Relaxed structures from a DFT study of Sc on In's site at the intrinsic stacking fault on (111) in InAs (F-43m)

They can include metastable forms, forms that only their symmetry keeps from distorting, and reference structures, such as a clean host or a free molecule. Many lattices were held, and may come from another functional. Learned potentials proposed many of the starting structures, and made any amorphous part.

A periodic cell with the fault and a point defect at one site (96 As, 95 In and 1 Sc atoms), relaxed in r2SCAN:
192
Lattice="13.0058 -7.5089 0 0 15.0178 0 0 0 28.3332" pbc="T T T"
As 6.504 -3.755 2.646
As 10.839 -3.755 2.646
As 0 0 2.646
As 4.336 0 2.646
As 8.671 0 2.646
As 2.168 3.754 2.646
As 6.502 3.754 2.647
As 10.838 3.754 2.646
As 0 7.509 2.646
As 4.335 7.509 2.645
As 8.671 7.509 2.646
As 2.168 11.264 2.646
In 8.672 -5.006 3.53
In 2.168 -1.251 3.532
In 6.504 -1.251 3.53
In 10.839 -1.252 3.53
In 0.001 2.503 3.532
In 4.335 2.502 3.532
In 8.671 2.503 3.53
In 2.168 6.257 3.53
In 6.503 6.257 3.53
In 10.838 6.257 3.53
In 0.001 10.012 3.53
In 4.336 10.012 3.53
As 8.671 -5.006 6.185
As 6.503 -1.252 6.185
As 10.839 -1.252 6.185
As 2.168 -1.249 6.187
As 0.003 2.501 6.187
As 4.333 2.501 6.187
As 8.671 2.502 6.185
As 2.168 6.257 6.185
As 6.503 6.257 6.185
As 10.839 6.257 6.185
As 0 10.012 6.185
As 4.336 10.012 6.185
In 10.84 -6.257 7.069
In 4.335 -2.502 7.068
In 8.672 -2.503 7.068
In 2.169 1.251 7.085
In 6.503 1.251 7.068
In 10.839 1.251 7.068
In 0.001 5.004 7.068
In 4.336 5.005 7.068
In 8.671 5.006 7.069
In 2.168 8.76 7.068
In 6.504 8.76 7.068
In 0.002 12.515 7.068
As 10.837 -6.256 9.723
As 8.671 -2.503 9.723
As 13.004 -2.503 9.723
As 2.168 1.251 9.739
As 6.505 1.253 9.723
As 10.839 1.251 9.722
As 4.338 5.007 9.723
As 8.671 5.006 9.723
As 2.168 8.761 9.722
As 6.503 8.76 9.722
As 0.001 12.512 9.723
As 4.335 12.513 9.723
In 6.504 -3.755 10.611
In 10.838 -3.754 10.615
In 4.347 -0.006 10.62
In 8.672 0 10.61
In 2.168 3.767 10.619
In 6.505 3.755 10.616
In 10.839 3.754 10.61
In 0 7.509 10.611
In 4.336 7.509 10.61
In 8.67 7.509 10.61
In 12.996 7.503 10.62
In 2.168 11.262 10.616
As 6.509 -3.759 13.273
As 10.843 -3.757 13.276
As 0.005 0.004 13.282
As 4.328 0.005 13.28
As 8.677 -0.003 13.272
As 13.004 0.008 13.273
As 2.167 3.747 13.28
As 10.832 3.75 13.272
As 6.498 3.752 13.277
As 4.336 7.516 13.272
As 8.663 7.506 13.272
As 2.168 11.269 13.277
Sc 2.167 1.252 14.139
In 4.346 -2.503 14.158
In 8.674 -2.505 14.162
In 6.509 1.242 14.158
In 10.837 1.252 14.167
In 0.004 5.016 14.158
In 4.33 5.016 14.158
In 8.667 5.004 14.163
In 12.994 5.004 14.158
In 2.167 8.765 14.162
In 6.502 8.76 14.167
In 10.83 8.751 14.158
As 4.337 -2.499 16.822
As 8.671 -2.503 16.824
As 6.501 1.248 16.822
As 2.165 1.251 16.781
As 10.838 1.252 16.827
As 0.004 5.006 16.822
As 4.331 5.007 16.822
As 8.669 5.005 16.824
As 13.004 5.009 16.822
As 2.167 8.762 16.824
As 6.503 8.761 16.827
As 10.839 8.758 16.822
In 6.502 -3.752 17.707
In 10.841 -3.755 17.701
In 0.008 0.005 17.71
In 4.326 0.007 17.709
In 8.669 0 17.707
In 2.168 3.743 17.709
In 6.499 3.753 17.702
In 10.838 3.756 17.707
In 0.002 7.508 17.707
In 4.334 7.508 17.707
In 8.672 7.509 17.707
In 2.168 11.267 17.701
As 6.504 -3.756 20.362
As 10.839 -3.755 20.357
As -0.001 -0.001 20.364
As 4.336 -0.001 20.363
As 8.671 0 20.361
As 2.167 3.755 20.363
As 6.501 3.753 20.358
As 10.837 3.754 20.361
As -0.001 7.51 20.362
As 4.335 7.51 20.361
As 8.669 7.508 20.362
As 2.167 11.264 20.357
In 8.672 -5.006 21.244
In 2.168 -1.252 21.245
In 6.504 -1.252 21.244
In 10.839 -1.253 21.244
In -0.001 2.503 21.245
In 4.335 2.503 21.245
In 8.669 2.503 21.244
In 2.167 6.259 21.244
In 6.502 6.256 21.244
In 10.836 6.257 21.245
In 0.001 10.014 21.244
In 4.334 10.013 21.244
As 8.67 -5.006 23.9
As 2.168 -1.252 23.9
As 6.503 -1.252 23.9
As 10.838 -1.252 23.9
As -0.001 2.503 23.9
As 4.335 2.503 23.9
As 8.67 2.503 23.9
As 2.167 6.258 23.9
As 6.502 6.256 23.9
As 10.838 6.257 23.9
As 0 10.012 23.9
As 4.335 10.012 23.9
In 10.838 -6.258 24.785
In 4.335 -2.503 24.784
In 8.671 -2.503 24.784
In 2.168 1.251 24.784
In 6.503 1.251 24.784
In 10.838 1.252 24.784
In 0 5.006 24.784
In 4.335 5.006 24.784
In 8.671 5.006 24.785
In 2.168 8.761 24.784
In 6.503 8.76 24.784
In 0 12.515 24.785
As 10.838 -6.258 27.44
As 4.336 -2.503 27.44
As 8.671 -2.503 27.44
As 2.168 1.251 27.439
As 6.503 1.251 27.44
As 10.838 1.251 27.439
As 0 5.006 27.44
As 4.335 5.006 27.44
As 8.67 5.005 27.44
As 2.168 8.761 27.44
As 6.503 8.76 27.439
As 0 12.515 27.44
In 6.504 -3.755 28.324
In 10.839 -3.755 28.324
In 0 0 28.324
In 4.335 0 28.324
In 8.671 0 28.324
In 2.168 3.754 28.324
In 6.503 3.754 28.324
In 10.838 3.754 28.324
In 0 7.509 28.324
In 4.335 7.509 28.323
In 8.67 7.509 28.324
In 2.168 11.264 28.324

A periodic cell with the fault and a point defect at one site (96 As, 95 In and 1 Sc atoms), relaxed in r2SCAN:
192
Lattice="13.0058 -7.5089 0 0 15.0178 0 0 0 28.3332" pbc="T T T"
As 6.503 -3.754 2.646
As 10.84 -3.755 2.646
As 0 0 2.647
As 4.335 -0.001 2.646
As 8.671 0 2.645
As 2.167 3.754 2.646
As 6.504 3.755 2.646
As 10.838 3.755 2.646
As 0 7.508 2.646
As 4.336 7.509 2.645
As 8.672 7.508 2.646
As 2.168 11.265 2.646
In 8.672 -5.006 3.527
In 2.168 -1.251 3.534
In 6.503 -1.251 3.53
In 10.838 -1.252 3.53
In 0.001 2.502 3.534
In 4.336 2.503 3.527
In 8.672 2.503 3.53
In 2.169 6.257 3.53
In 6.503 6.258 3.53
In 10.839 6.258 3.534
In 0.001 10.012 3.527
In 4.335 10.012 3.53
As 8.668 -5.004 6.182
As 6.502 -1.252 6.185
As 10.84 -1.252 6.185
As 2.165 -1.25 6.189
As 0.001 2.5 6.189
As 4.339 2.505 6.181
As 8.671 2.504 6.185
As 2.167 6.257 6.185
As 6.505 6.257 6.185
As 10.841 6.259 6.189
As 0.001 10.008 6.182
As 4.336 10.013 6.185
In 10.831 -6.253 7.074
In 4.333 -2.501 7.071
In 8.672 -2.501 7.068
In 2.177 1.257 7.074
In 6.505 1.251 7.068
In 10.838 1.251 7.068
In 0.001 5.003 7.071
In 4.336 5.007 7.067
In 8.674 5.007 7.071
In 2.17 8.76 7.068
In 6.503 8.76 7.068
In 0.001 12.506 7.074
As 10.857 -6.267 9.73
As 4.331 -2.5 9.725
As 8.666 -2.5 9.722
As 2.151 1.241 9.73
As 10.839 1.247 9.722
As 6.508 1.254 9.722
As 0 5.001 9.725
As 4.34 5.009 9.722
As 8.675 5.008 9.725
As 2.169 8.755 9.722
As 6.499 8.763 9.722
As 0.001 12.536 9.73
In 6.5 -3.752 10.613
In 10.83 -3.757 10.606
Sc 0.001 0 10.625
In 4.337 0.01 10.606
In 8.671 0.001 10.615
In 10.846 3.749 10.606
In 2.177 3.751 10.605
In 6.507 3.757 10.613
In 0.001 7.505 10.613
In 4.336 7.509 10.615
In 8.67 7.518 10.605
In 2.161 11.257 10.606
As 6.501 -3.754 13.275
As 10.836 -3.758 13.27
As -0.001 0 13.257
As 4.333 0.003 13.27
As 8.671 0 13.276
As 2.169 3.75 13.27
As 6.504 3.755 13.274
As 10.842 3.755 13.27
As 0 7.507 13.274
As 4.335 7.509 13.276
As 8.673 7.512 13.27
As 2.163 11.263 13.271
In 10.841 -6.26 14.171
In 4.331 -2.501 14.156
In 8.671 -2.505 14.161
In 2.163 1.249 14.171
In 6.501 1.251 14.161
In 10.839 1.253 14.161
In 0 5.001 14.156
In 4.334 5.004 14.16
In 8.674 5.008 14.156
In 2.167 8.761 14.16
In 6.504 8.76 14.161
In 0 12.519 14.172
As 10.836 -6.256 16.831
As 4.335 -2.503 16.821
As 8.67 -2.503 16.823
As 2.17 1.252 16.831
As 6.503 1.251 16.823
As 10.838 1.251 16.823
As 0 5.006 16.82
As 4.336 5.006 16.823
As 8.671 5.006 16.82
As 2.168 8.76 16.823
As 6.503 8.76 16.823
As 0 12.513 16.831
In 6.503 -3.754 17.706
In 10.839 -3.751 17.708
In 0 0 17.707
In 4.338 -0.002 17.708
In 8.671 0 17.706
In 2.168 3.757 17.708
In 6.504 3.755 17.705
In 10.836 3.753 17.708
In 0.001 7.508 17.705
In 4.336 7.509 17.706
In 8.669 7.507 17.708
In 2.171 11.262 17.708
As 6.503 -3.755 20.361
As 10.838 -3.754 20.362
As 0 0 20.362
As 4.336 -0.001 20.362
As 8.67 0 20.361
As 2.167 3.755 20.362
As 6.503 3.754 20.36
As 10.837 3.754 20.362
As 0 7.509 20.361
As 4.335 7.509 20.361
As 8.67 7.508 20.362
As 2.168 11.263 20.362
In 8.671 -5.006 21.244
In 2.168 -1.252 21.245
In 6.504 -1.252 21.246
In 10.838 -1.251 21.245
In 0 2.503 21.245
In 4.335 2.503 21.244
In 8.67 2.503 21.246
In 2.168 6.258 21.245
In 6.503 6.257 21.246
In 10.839 6.257 21.246
In 0 10.012 21.244
In 4.336 10.011 21.245
As 8.671 -5.006 23.9
As 2.168 -1.252 23.901
As 6.504 -1.252 23.901
As 10.839 -1.251 23.901
As 0 2.503 23.901
As 4.335 2.503 23.9
As 8.67 2.503 23.901
As 2.168 6.258 23.901
As 6.503 6.257 23.901
As 10.838 6.257 23.901
As 0 10.012 23.9
As 4.336 10.011 23.901
In 10.838 -6.257 24.785
In 4.336 -2.503 24.784
In 8.672 -2.503 24.785
In 2.168 1.251 24.785
In 6.503 1.251 24.785
In 10.838 1.252 24.785
In 0 5.006 24.784
In 4.335 5.006 24.785
In 8.671 5.006 24.785
In 2.168 8.761 24.785
In 6.504 8.76 24.785
In 0.001 12.514 24.785
As 10.839 -6.258 27.44
As 4.336 -2.503 27.44
As 8.671 -2.504 27.44
As 2.168 1.251 27.44
As 6.503 1.251 27.44
As 10.839 1.251 27.44
As 0.001 5.006 27.44
As 4.335 5.005 27.44
As 8.671 5.005 27.44
As 2.168 8.76 27.44
As 6.504 8.76 27.44
As 0 12.515 27.44
In 6.504 -3.755 28.324
In 10.839 -3.755 28.324
In 0.001 0 28.325
In 4.336 -0.001 28.324
In 8.671 0 28.323
In 2.168 3.754 28.324
In 6.504 3.754 28.324
In 10.839 3.755 28.324
In 0.001 7.509 28.324
In 4.336 7.509 28.323
In 8.672 7.508 28.324
In 2.168 11.264 28.324

A periodic cell with the fault and a point defect at one site (96 As, 95 In and 1 Sc atoms), relaxed in r2SCAN:
192
Lattice="13.0058 -7.5089 0 0 15.0178 0 0 0 28.3332" pbc="T T T"
As 6.503 -3.755 2.646
As 10.839 -3.755 2.645
As 0 0 2.645
As 4.336 -0.001 2.645
As 8.671 0 2.646
As 2.168 3.754 2.645
As 6.503 3.754 2.647
As 10.838 3.754 2.645
As 0 7.509 2.646
As 4.336 7.509 2.646
As 8.671 7.508 2.645
As 2.168 11.263 2.645
In 8.672 -5.007 3.53
In 2.168 -1.252 3.53
In 6.503 -1.252 3.53
In 10.839 -1.252 3.53
In 0.001 2.503 3.53
In 4.335 2.502 3.53
In 8.671 2.503 3.53
In 2.168 6.257 3.53
In 6.504 6.257 3.53
In 10.839 6.257 3.53
In 0.001 10.012 3.53
In 4.336 10.012 3.53
As 8.672 -5.007 6.186
As 2.168 -1.252 6.185
As 6.504 -1.252 6.185
As 10.839 -1.252 6.185
As 0 2.502 6.185
As 4.335 2.502 6.186
As 8.671 2.503 6.185
As 2.168 6.257 6.185
As 6.503 6.257 6.185
As 10.839 6.257 6.185
As 0.001 10.013 6.186
As 4.336 10.012 6.185
In 10.84 -6.258 7.071
In 4.336 -2.503 7.069
In 8.672 -2.503 7.069
In 2.168 1.251 7.071
In 6.503 1.251 7.069
In 10.839 1.252 7.069
In 0.001 5.005 7.069
In 4.336 5.006 7.069
In 8.672 5.006 7.069
In 2.169 8.761 7.069
In 6.504 8.76 7.069
In 0.001 12.515 7.071
As 10.841 -6.259 9.726
As 4.335 -2.503 9.723
As 8.671 -2.503 9.723
As 2.165 1.25 9.725
As 6.503 1.251 9.723
As 10.838 1.252 9.723
As 0 5.006 9.723
As 4.335 5.006 9.723
As 8.67 5.006 9.723
As 2.168 8.76 9.723
As 6.503 8.76 9.723
As 0 12.518 9.726
In 6.503 -3.754 10.612
In 10.839 -3.755 10.611
In 0.001 0 10.628
In 4.335 0 10.611
In 8.671 0 10.612
In 2.168 3.754 10.611
In 6.503 3.755 10.612
In 10.839 3.755 10.611
In 0 7.509 10.612
In 4.336 7.509 10.612
In 8.672 7.509 10.611
In 2.167 11.264 10.611
As 6.503 -3.755 13.274
As 10.839 -3.752 13.274
As 0 0 13.291
As 4.338 -0.002 13.274
As 8.671 0 13.273
As 2.167 3.758 13.274
As 6.503 3.754 13.274
As 10.835 3.754 13.274
As 0 7.509 13.274
As 4.335 7.509 13.273
As 8.668 7.507 13.274
As 2.171 11.263 13.274
In 10.826 -6.251 14.168
In 4.336 -2.504 14.166
In 8.67 -2.503 14.161
In 2.179 1.258 14.169
In 6.503 1.251 14.161
In 10.837 1.251 14.162
In 0 5.007 14.166
In 4.335 5.006 14.161
In 8.669 5.005 14.166
In 2.168 8.76 14.161
In 6.502 8.76 14.162
In 0 12.501 14.168
As 10.841 -6.259 16.829
As 4.331 -2.5 16.827
As 8.664 -2.498 16.823
As 10.838 1.244 16.824
As 2.165 1.25 16.829
As 6.51 1.255 16.823
As 0 5.001 16.827
As 4.342 5.01 16.823
As 8.675 5.008 16.827
As 2.169 8.753 16.823
As 6.496 8.763 16.824
As 0 12.519 16.829
In 6.499 -3.752 17.709
In 10.828 -3.752 17.704
Sc 0.001 0 17.668
In 4.343 0.009 17.704
In 8.671 0 17.712
In 10.843 3.745 17.703
In 2.179 3.756 17.704
In 6.507 3.757 17.709
In 0.001 7.504 17.709
In 4.336 7.509 17.712
In 8.664 7.517 17.704
In 2.164 11.253 17.704
As 0.001 -0.001 20.314
As 6.503 -3.755 20.363
As 10.84 -3.757 20.36
As 4.332 0 20.36
As 8.671 0 20.365
As 2.166 3.752 20.361
As 6.504 3.754 20.364
As 10.84 3.757 20.36
As 0 7.508 20.363
As 4.335 7.508 20.365
As 8.674 7.508 20.361
As 2.167 11.266 20.36
In 8.672 -5.007 21.244
In 6.5 -1.251 21.245
In 10.839 -1.255 21.245
In 2.157 -1.245 21.244
In 0 2.489 21.244
In 4.335 2.502 21.244
In 8.674 2.505 21.245
In 2.167 6.254 21.245
In 6.506 6.259 21.245
In 10.85 6.264 21.245
In 0 10.013 21.244
In 4.333 10.014 21.245
As 8.671 -5.006 23.9
As 2.168 -1.252 23.899
As 6.504 -1.252 23.9
As 10.838 -1.251 23.9
As 0 2.503 23.899
As 4.336 2.503 23.9
As 8.671 2.502 23.9
As 2.168 6.258 23.9
As 6.503 6.257 23.9
As 10.838 6.257 23.899
As 0 10.011 23.9
As 4.336 10.011 23.9
In 10.839 -6.257 24.783
In 4.336 -2.503 24.783
In 8.672 -2.504 24.785
In 2.168 1.251 24.783
In 6.503 1.251 24.785
In 10.839 1.252 24.785
In 0.001 5.006 24.783
In 4.335 5.005 24.785
In 8.671 5.005 24.783
In 2.168 8.761 24.785
In 6.504 8.76 24.785
In 0.001 12.515 24.783
As 10.839 -6.258 27.438
As 4.336 -2.503 27.439
As 8.671 -2.503 27.44
As 2.168 1.251 27.438
As 6.503 1.251 27.44
As 10.839 1.251 27.44
As 0 5.006 27.438
As 4.336 5.006 27.44
As 8.671 5.006 27.439
As 2.168 8.76 27.44
As 6.503 8.76 27.44
As 0 12.515 27.438
In 6.503 -3.754 28.324
In 10.839 -3.755 28.323
In 0.001 0 28.323
In 4.336 0 28.323
In 8.671 0 28.324
In 2.168 3.754 28.323
In 6.504 3.754 28.324
In 10.839 3.755 28.323
In 0.001 7.509 28.324
In 4.336 7.509 28.324
In 8.672 7.509 28.323
In 2.168 11.263 28.323

A periodic cell with the fault and a point defect at one site (96 As, 95 In and 1 Sc atoms), relaxed in r2SCAN:
192
Lattice="13.0058 -7.5089 0 0 15.0178 0 0 0 28.3332" pbc="T T T"
In 0.007 0.004 -0.002
As 6.504 -3.755 2.646
As 10.838 -3.755 2.644
As 4.338 -0.002 2.65
As 8.671 0 2.645
As 2.168 3.757 2.65
As 6.504 3.754 2.645
As 10.838 3.754 2.645
As 0 7.509 2.645
As 4.336 7.509 2.644
As 8.67 7.509 2.644
As 2.168 11.263 2.644
As 13.004 7.507 2.651
In 8.672 -5.006 3.529
In 2.168 -1.253 3.529
In 6.506 -1.253 3.53
In 10.839 -1.252 3.529
In 0 2.504 3.529
In 4.337 2.503 3.529
In 8.671 2.503 3.529
In 2.168 6.26 3.53
In 6.503 6.257 3.529
In 10.836 6.256 3.531
In 0.001 10.013 3.529
In 4.335 10.012 3.529
As 8.671 -5.006 6.184
As 2.168 -1.252 6.184
As 6.504 -1.252 6.185
As 10.839 -1.251 6.184
As 0.001 2.503 6.184
As 4.337 2.503 6.184
As 8.672 2.503 6.185
As 2.168 6.258 6.185
As 6.504 6.258 6.184
As 10.838 6.257 6.186
As 0.001 10.012 6.184
As 4.336 10.012 6.184
In 10.839 -6.257 7.068
In 4.336 -2.503 7.068
In 8.672 -2.503 7.069
In 2.169 1.252 7.068
In 6.504 1.252 7.068
In 10.839 1.252 7.068
In 0.001 5.006 7.068
In 4.336 5.006 7.068
In 8.671 5.006 7.069
In 2.169 8.761 7.069
In 6.504 8.76 7.068
In 0.001 12.515 7.068
As 10.839 -6.257 9.723
As 4.336 -2.503 9.722
As 8.672 -2.503 9.723
As 2.168 1.251 9.722
As 6.504 1.251 9.722
As 10.839 1.252 9.723
As 0.001 5.006 9.722
As 4.336 5.006 9.722
As 8.671 5.006 9.723
As 2.168 8.761 9.723
As 6.504 8.76 9.723
As 0.001 12.515 9.723
In 6.504 -3.754 10.612
In 10.84 -3.754 10.612
In 0.001 0 10.611
In 4.336 0 10.611
In 8.672 0 10.611
In 2.169 3.755 10.611
In 6.504 3.754 10.612
In 10.839 3.755 10.611
In 0.001 7.509 10.612
In 4.336 7.509 10.611
In 8.672 7.509 10.611
In 2.169 11.264 10.612
As 6.503 -3.755 13.274
As 10.838 -3.755 13.274
As 0 0 13.274
As 4.335 0 13.273
As 8.671 0 13.273
As 2.168 3.754 13.273
As 6.503 3.754 13.274
As 10.839 3.754 13.273
As 0 7.508 13.274
As 4.335 7.508 13.273
As 8.671 7.509 13.273
As 2.168 11.263 13.274
In 10.838 -6.258 14.162
In 4.335 -2.503 14.162
In 8.67 -2.503 14.161
In 2.168 1.251 14.162
In 6.502 1.25 14.162
In 10.838 1.251 14.161
In 0 5.005 14.162
In 4.334 5.005 14.162
In 8.671 5.006 14.161
In 2.168 8.76 14.161
In 6.503 8.76 14.162
In 0 12.515 14.162
As 10.839 -6.258 16.824
As 4.336 -2.502 16.824
As 8.67 -2.503 16.823
As 2.168 1.252 16.824
As 6.503 1.251 16.824
As 10.839 1.252 16.823
As 0.002 5.006 16.824
As 4.335 5.006 16.824
As 8.672 5.007 16.823
As 2.168 8.76 16.823
As 6.503 8.76 16.824
As 0 12.516 16.824
In 6.503 -3.755 17.707
In 10.839 -3.754 17.703
In 0.002 0.001 17.711
In 4.335 0.001 17.71
In 8.671 0.001 17.707
In 2.168 3.754 17.71
In 6.504 3.755 17.703
In 10.84 3.754 17.707
In 0 7.509 17.707
In 4.336 7.509 17.707
In 8.671 7.51 17.707
In 2.169 11.264 17.703
As 6.503 -3.754 20.362
As 10.834 -3.752 20.357
As 0.002 0.002 20.365
As 4.333 0.001 20.364
As 8.669 -0.001 20.361
As 2.167 3.752 20.365
As 6.506 3.756 20.358
As 10.838 3.755 20.361
As 0.001 7.508 20.362
As 4.334 7.508 20.361
As 8.671 7.508 20.361
As 2.167 11.259 20.357
In 8.67 -5.007 21.245
In 12.997 -5.001 21.249
In 6.501 -1.25 21.247
In 10.838 -1.25 21.245
In 4.343 2.508 21.25
In 8.672 2.502 21.244
In 2.168 6.255 21.247
In 6.503 6.258 21.245
In 10.84 6.258 21.247
In -0.001 10.012 21.245
In 4.336 10.011 21.245
In 2.168 13.757 21.249
As 8.666 -5.004 23.9
As 2.168 -1.235 23.905
As 6.499 -1.249 23.902
As 10.834 -1.249 23.9
As 0.015 2.495 23.906
As 4.321 2.494 23.906
As 8.675 2.505 23.9
As 2.168 6.253 23.902
As 6.507 6.259 23.9
As 10.842 6.259 23.902
As 0 10.007 23.9
As 4.336 10.006 23.9
In 10.836 -6.249 24.78
In 8.667 -2.501 24.786
In 12.998 -2.506 24.78
Sc 2.168 1.251 24.782
In 6.505 1.26 24.78
In 10.838 1.252 24.789
In 4.343 5.003 24.779
In 8.675 5.008 24.786
In 2.168 8.756 24.786
In 6.503 8.76 24.789
In 0.007 12.509 24.78
In 4.329 12.509 24.78
As 10.842 -6.258 27.438
As 4.335 -2.5 27.438
As 8.67 -2.503 27.441
As 2.168 1.251 27.42
As 6.5 1.251 27.438
As 10.838 1.252 27.443
As 0.002 5.004 27.438
As 4.334 5.003 27.438
As 8.671 5.006 27.441
As 2.168 8.76 27.44
As 6.503 8.76 27.443
As 0.002 12.518 27.438
In 6.501 -3.753 28.323
In 10.84 -3.755 28.322
In 4.33 0.004 28.33
In 8.668 0.001 28.322
In 2.168 3.747 28.33
In 6.503 3.754 28.323
In 10.842 3.757 28.322
In 0.001 7.506 28.323
In 4.335 7.505 28.322
In 8.674 7.51 28.322
In 2.169 11.264 28.321

A periodic cell with the fault and a point defect at one site (96 As, 95 In and 1 Sc atoms), relaxed in r2SCAN:
192
Lattice="13.0058 -7.5089 0 0 15.0178 0 0 0 28.3332" pbc="T T T"
As 6.502 -3.754 2.647
As 10.84 -3.757 2.643
As 0 0.001 2.627
As 4.332 0 2.644
As 8.67 0.001 2.648
As 2.165 3.752 2.644
As 6.503 3.755 2.647
As 10.84 3.758 2.644
As -0.001 7.509 2.647
As 4.334 7.509 2.648
As 8.674 7.509 2.644
As 2.166 11.267 2.643
In 8.671 -5.006 3.528
In 10.838 -1.254 3.528
In 2.162 -1.248 3.537
In 6.5 -1.249 3.528
In 0 2.497 3.537
In 4.334 2.503 3.528
In 8.673 2.506 3.529
In 2.167 6.255 3.529
In 6.506 6.26 3.528
In 10.844 6.262 3.538
In 0 10.014 3.528
In 4.333 10.014 3.528
As 8.67 -5.005 6.184
As 2.17 -1.252 6.189
As 6.503 -1.251 6.184
As 10.838 -1.25 6.184
As 0 2.506 6.19
As 4.335 2.504 6.184
As 8.67 2.503 6.184
As 2.167 6.259 6.184
As 6.502 6.258 6.184
As 10.836 6.257 6.19
As 0 10.012 6.184
As 4.335 10.012 6.184
In 10.837 -6.256 7.068
In 4.338 -2.504 7.07
In 8.671 -2.502 7.068
In 2.169 1.253 7.069
In 6.502 1.252 7.068
In 10.838 1.253 7.068
In 0 5.01 7.07
In 4.335 5.007 7.068
In 8.668 5.005 7.07
In 2.168 8.762 7.068
In 6.503 8.761 7.068
In 0 12.514 7.069
As 10.838 -6.257 9.723
As 4.336 -2.503 9.724
As 8.671 -2.502 9.722
As 2.168 1.252 9.723
As 6.503 1.252 9.723
As 10.838 1.252 9.722
As 0 5.008 9.724
As 4.335 5.007 9.722
As 8.669 5.006 9.724
As 2.168 8.761 9.723
As 6.503 8.761 9.722
As 0 12.515 9.723
In 6.504 -3.754 10.612
In 10.838 -3.754 10.611
In 0 0.001 10.611
In 4.336 0.001 10.611
In 8.671 0.001 10.612
In 2.168 3.755 10.611
In 6.502 3.755 10.612
In 10.838 3.755 10.611
In 0 7.511 10.613
In 4.335 7.51 10.612
In 8.671 7.51 10.611
In 2.168 11.264 10.611
As 6.503 -3.754 13.274
As 10.838 -3.754 13.273
As 0 0 13.274
As 4.335 0 13.273
As 8.67 0 13.274
As 2.167 3.755 13.273
As 6.502 3.754 13.275
As 10.838 3.755 13.273
As 0 7.51 13.275
As 4.335 7.509 13.274
As 8.67 7.509 13.273
As 2.167 11.264 13.273
In 10.837 -6.257 14.161
In 4.335 -2.503 14.161
In 8.67 -2.503 14.162
In 2.167 1.252 14.162
In 6.502 1.251 14.162
In 10.837 1.252 14.162
In -0.001 5.006 14.162
In 4.334 5.006 14.162
In 8.67 5.006 14.161
In 2.167 8.761 14.162
In 6.502 8.76 14.162
In -0.001 12.515 14.162
As 10.839 -6.257 16.824
As 4.335 -2.503 16.823
As 8.671 -2.503 16.824
As 2.168 1.252 16.824
As 6.503 1.252 16.824
As 10.838 1.252 16.824
As 0 5.006 16.824
As 4.335 5.006 16.824
As 8.671 5.006 16.823
As 2.168 8.761 16.824
As 6.503 8.761 16.824
As 0 12.515 16.824
In 6.503 -3.754 17.707
In 10.839 -3.754 17.707
In 0.001 0.001 17.708
In 4.335 0 17.707
In 8.671 0 17.707
In 2.168 3.755 17.707
In 6.504 3.755 17.707
In 10.839 3.755 17.707
In 0.001 7.509 17.707
In 4.336 7.51 17.707
In 8.672 7.509 17.707
In 2.168 11.264 17.707
As 6.502 -3.754 20.361
As 10.84 -3.755 20.362
As 0 0 20.363
As 4.335 0 20.362
As 8.671 0 20.361
As 2.167 3.754 20.362
As 6.504 3.756 20.361
As 10.838 3.756 20.362
As 0 7.508 20.362
As 4.335 7.509 20.361
As 8.672 7.508 20.361
As 2.168 11.265 20.362
In 8.671 -5.005 21.242
In 2.168 -1.25 21.249
In 6.503 -1.251 21.245
In 10.838 -1.252 21.246
In 0.001 2.503 21.249
In 4.336 2.504 21.242
In 8.672 2.503 21.245
In 2.168 6.257 21.246
In 6.504 6.259 21.245
In 10.839 6.258 21.249
In 0 10.012 21.242
In 4.335 10.012 21.246
As 8.667 -5.003 23.897
As 6.502 -1.251 23.901
As 10.839 -1.252 23.901
As 2.166 -1.25 23.904
As 0 2.5 23.904
As 4.339 2.506 23.897
As 8.671 2.505 23.901
As 2.166 6.257 23.901
As 6.504 6.257 23.901
As 10.841 6.259 23.904
As 0 10.008 23.897
As 4.335 10.013 23.901
In 10.83 -6.252 24.789
In 4.334 -2.501 24.787
In 8.671 -2.501 24.784
In 2.177 1.257 24.79
In 6.504 1.251 24.784
In 10.837 1.252 24.784
In 0 5.004 24.787
In 4.335 5.008 24.784
In 8.673 5.008 24.786
In 2.169 8.761 24.784
In 6.503 8.76 24.784
In 0.001 12.506 24.789
As 10.853 -6.265 27.447
As 4.331 -2.5 27.441
As 8.666 -2.499 27.439
As 2.153 1.243 27.446
As 10.838 1.247 27.44
As 6.507 1.255 27.439
As 0 5.002 27.442
As 4.339 5.009 27.439
As 8.674 5.008 27.441
As 2.168 8.755 27.439
As 6.499 8.763 27.44
As 0 12.532 27.446
In 6.499 -3.752 28.325
In 10.83 -3.756 28.319
Sc 0 0 28.322
In 4.337 0.009 28.318
In 8.671 0.001 28.328
In 10.844 3.75 28.319
In 2.176 3.752 28.319
In 6.506 3.757 28.326
In 0 7.505 28.325
In 4.336 7.509 28.328
In 8.669 7.518 28.319
In 2.161 11.258 28.318
